Relaxed structures from a DFT study of gaseous BMeEt; name: ethyl(methyl)boron

They can include metastable forms and fragments. An ion may have rearranged or come apart. Learned potentials proposed many of the starting structures.

The neutral form of BMeEt (1 B, 3 C and 8 H atoms, doublet), relaxed in ωB97X-D3(BJ):
12
pbc="F F F"
B -0.188 0.443 -0.73
C 0.665 1.625 -1.272
H 1.733 1.534 -1.032
H 0.296 2.524 -0.757
H 0.548 1.813 -2.341
C -0.964 -1.441 0.969
C 0.132 -0.498 0.467
H -0.606 -2.08 1.781
H -1.323 -2.084 0.163
H -1.823 -0.876 1.341
H 1.004 -1.079 0.121
H 0.526 0.118 1.29

The cation of BMeEt (1 B, 3 C and 8 H atoms, charge +1, singlet), relaxed in ωB97X-D3(BJ):
12
pbc="F F F"
B 0.48 0.482 -0.304
C 0.509 1.606 -1.269
H 1.528 2.005 -1.354
H -0.157 2.412 -0.933
H 0.18 1.265 -2.26
C -0.987 -1.247 0.845
C 0.435 -0.642 0.658
H -0.919 -2.06 1.566
H -1.372 -1.648 -0.092
H -1.685 -0.503 1.229
H 1.149 -1.402 0.303
H 0.839 -0.268 1.612

The anion of BMeEt (1 B, 3 C and 8 H atoms, charge -1, singlet), relaxed in ωB97X-D3(BJ):
12
pbc="F F F"
B -0.336 0.468 -0.918
C 0.827 1.546 -1.135
H 1.838 1.165 -0.882
H 0.595 2.341 -0.402
H 0.868 2.028 -2.114
C -1.051 -1.404 0.878
C 0.005 -0.429 0.352
H -0.689 -2.013 1.721
H -1.374 -2.076 0.077
H -1.94 -0.859 1.209
H 0.905 -0.996 0.039
H 0.351 0.229 1.176
